Relaxed structures from a DFT study of the aqueous equilibrium [Ni(H2O)6]²⁺ + C3H5O3⁻ ⇌ [Ni(C3H5O3)(H2O)4]⁺ + 2 H2O; ligand, in any protonation state: L-lactate

They can include metastable forms and fragments. Learned potentials proposed many of the starting structures.

A dissolved species (3 C, 15 H, 1 Ni and 8 O atoms, charge +1, triplet), relaxed in B3LYP-D4 in a continuum of water:
27
pbc="F F F"
Ni 0.526 -0.934 -1.061
O -0.048 0.749 3.201
C -1.056 1.267 2.338
C -1.006 2.793 2.307
C -0.92 0.671 0.933
O 0.07 -0.111 0.753
O -1.764 0.972 0.056
H -2.045 0.944 2.712
H -1.839 3.195 1.712
H -0.056 3.142 1.873
H -1.092 3.184 3.332
O -1.502 -1.347 -1.381
O 0.78 -2.834 -0.216
O 2.533 -0.463 -0.712
O 0.223 0.909 -2.031
O 1.105 -1.758 -2.898
H 0.488 0.142 2.657
H -1.92 -0.538 -1.002
H -1.75 -1.362 -2.32
H 1.4 -2.84 0.532
H -0.049 -3.195 0.14
H 3.163 -1.146 -0.996
H 2.729 -0.304 0.226
H 0.968 1.523 -1.923
H -0.525 1.317 -1.55
H 0.741 -1.29 -3.667
H 0.846 -2.687 -3.015

A dissolved species (3 C, 13 H, 1 Ni and 7 O atoms, charge +1, triplet), relaxed in B3LYP-D4 in a continuum of water:
24
pbc="F F F"
Ni 0.495 -0.856 0.154
O 0.105 0.806 -1.02
C -0.211 2 -0.273
C -1.689 2.355 -0.381
C 0.212 1.782 1.19
O 0.506 0.592 1.555
O 0.226 2.771 1.941
H 0.404 2.822 -0.674
H -1.883 3.304 0.138
H -1.966 2.479 -1.44
H -2.318 1.57 0.065
O 1.029 -2.356 1.504
O 0.432 -2.271 -1.383
O -1.558 -1.241 0.411
O 2.55 -0.568 -0.227
H -0.477 0.715 -1.791
H 0.751 -2.169 2.416
H 0.659 -3.229 1.296
H 1.108 -2.142 -2.069
H -0.416 -2.295 -1.857
H -1.733 -2.077 0.875
H -1.995 -0.559 0.947
H 3.061 -1.385 -0.346
H 2.706 -0.048 -1.032

A dissolved species (3 C, 15 H, 1 Ni and 8 O atoms, charge +1, triplet), relaxed in B3LYP-D4 in a continuum of water:
27
pbc="F F F"
Ni -0.273 -0.381 -1.421
O 2.458 0.683 2.147
C 1.152 0.365 2.618
C 0.578 1.522 3.432
C 0.236 -0.015 1.45
O -0.947 -0.357 1.686
O 0.76 0.039 0.29
H 1.212 -0.534 3.259
H -0.392 1.245 3.869
H 1.268 1.771 4.253
H 0.443 2.414 2.8
O 1.273 -1.586 -2.158
O -1.873 0.794 -0.723
O -1.107 -2.069 -0.493
O 0.659 1.261 -2.327
O -1.304 -0.715 -3.21
H 2.439 0.549 1.182
H 2.09 -1.091 -2.335
H 1.532 -2.296 -1.547
H -1.936 0.54 0.222
H -2.731 0.563 -1.113
H -1.291 -1.726 0.411
H -1.968 -2.328 -0.859
H 0.925 1.939 -1.684
H 0.099 1.724 -2.971
H -2.268 -0.784 -3.113
H -1.033 -1.53 -3.664

A dissolved species (3 C, 13 H, 1 Ni and 7 O atoms, charge +1, triplet), relaxed in B3LYP-D4 in a continuum of water:
24
pbc="F F F"
Ni 0.312 -0.417 -0.878
O -0.179 -0.488 1.13
C -1.167 0.479 1.543
C -0.558 1.56 2.427
C -1.82 1.074 0.282
O -1.285 0.812 -0.849
O -2.827 1.786 0.436
H -1.955 -0.058 2.095
H 0.192 2.149 1.878
H -0.078 1.097 3.304
H -1.346 2.237 2.785
O 1.698 1.143 -0.606
O 0.608 -0.205 -2.932
O 1.941 -1.726 -0.764
O -0.936 -2.082 -1.215
H 0.514 -0.586 1.803
H 1.549 1.882 -1.22
H 1.653 1.539 0.28
H 1.115 -0.93 -3.333
H -0.217 -0.156 -3.443
H 1.79 -2.511 -0.212
H 2.743 -1.31 -0.409
H -0.523 -2.8 -1.722
H -1.226 -2.491 -0.383

A dissolved species with 12 outer waters (3 C, 37 H, 1 Ni and 19 O atoms, charge +1, triplet), relaxed in B3LYP-D4 in a continuum of water:
60
pbc="F F F"
Ni 0.344 -0.08 -0.185
O 0.137 -0.237 1.875
C -1.001 0.418 2.435
C -0.614 1.378 3.556
C -1.757 1.139 1.31
O -1.232 1.142 0.147
O -2.85 1.683 1.567
H -1.692 -0.348 2.829
H 0.075 2.15 3.186
H -0.127 0.824 4.372
H -1.513 1.865 3.96
O 1.752 1.498 0.042
O 0.226 0.302 -2.246
O 1.972 -1.393 -0.403
O -0.973 -1.709 -0.36
H 0.912 -0.302 2.501
H 2.021 1.818 -0.855
H 1.375 2.306 0.484
H 0.576 -0.456 -2.767
H -0.706 0.486 -2.543
H 1.819 -2.307 -0.045
H 2.759 -1.041 0.071
H -0.709 -2.412 -1.009
H -1.928 -1.499 -0.535
O 2.326 -0.487 3.358
H 2.988 -0.348 2.639
H 2.449 -1.405 3.644
O 0.689 3.798 0.984
H 1.308 4.536 0.879
H 0.047 3.887 0.238
O -0.05 -3.731 -1.932
H 0.55 -3.214 -2.512
H 0.524 -4.01 -1.188
O -1.153 3.585 -1.056
H -1.284 2.66 -0.737
H -0.712 3.49 -1.913
O -0.724 -3.193 1.951
H -0.909 -2.607 1.178
H -0.442 -2.576 2.644
O 3.769 0.049 1.098
H 3.189 0.777 0.764
H 4.685 0.327 0.945
O 1.437 -3.903 0.455
H 0.725 -3.776 1.133
H 2.111 -4.468 0.86
O -2.263 0.978 -3.022
H -2.886 1.175 -2.286
H -2.705 0.291 -3.544
O 1.656 -1.862 -3.101
H 2.066 -1.718 -2.218
H 2.38 -1.87 -3.745
O -4.052 1.427 -0.901
H -3.696 1.675 -0.011
H -4.946 1.796 -0.954
O -3.612 -1.295 -0.709
H -3.934 -1.73 -1.513
H -3.853 -0.344 -0.817
O 2.185 2.184 -2.561
H 1.399 1.599 -2.662
H 1.871 3.076 -2.774

A dissolved species with 12 outer waters (3 C, 39 H, 1 Ni and 20 O atoms, charge +1, triplet), relaxed in B3LYP-D4 in a continuum of water:
63
pbc="F F F"
Ni -0.596 -0.535 -0.064
O 2.456 0.85 3.056
C 1.355 0.221 3.711
C 0.652 1.27 4.564
C 0.38 -0.441 2.719
O -0.703 -0.888 3.159
O 0.736 -0.49 1.494
H 1.731 -0.592 4.36
H -0.167 0.816 5.137
H 1.37 1.714 5.269
H 0.238 2.069 3.928
O 0.473 -1.936 -1.229
O -1.867 0.745 1.059
O -1.455 -2.204 0.878
O 0.524 1.053 -0.833
O -1.924 -0.359 -1.685
H 2.971 0.181 2.56
H 1.215 -1.521 -1.735
H 0.845 -2.637 -0.642
H -2.067 0.338 1.919
H -2.727 0.916 0.597
H -1.504 -1.923 1.819
H -2.341 -2.519 0.56
H 0.933 1.66 -0.165
H 0.051 1.592 -1.51
H -2.78 0.064 -1.445
H -2.11 -1.232 -2.099
O -3.604 -3.202 -0.392
H -4.332 -2.582 -0.55
H -3.081 -3.198 -1.224
O 1.279 1.211 -4.599
H 1.067 0.648 -5.359
H 1.722 0.614 -3.949
O 1.686 2.596 1.069
H 2.454 3.133 0.825
H 1.986 2.003 1.804
O 4.64 -0.62 -1.235
H 5.166 0.189 -1.143
H 4.231 -0.765 -0.346
O -3.799 1.349 -0.682
H -3.39 2.225 -0.921
H -4.753 1.49 -0.595
O 0.843 -3.788 0.726
H 0.702 -4.711 0.467
H -0.054 -3.431 0.908
O -2.312 3.547 -1.244
H -1.733 3.118 -1.907
H -1.775 3.576 -0.417
O -0.994 3.392 1.226
H -1.307 2.464 1.288
H -0.02 3.291 1.192
O -0.887 1.896 -3.025
H -0.162 1.688 -3.663
H -1.309 1.036 -2.817
O 2.23 -0.3 -2.493
H 3.15 -0.376 -2.137
H 1.763 0.303 -1.868
O -1.784 -2.957 -2.486
H -0.867 -2.78 -2.175
H -1.713 -3.264 -3.402
O 3.371 -1.071 1.161
H 2.391 -0.955 1.112
H 3.502 -1.981 1.468
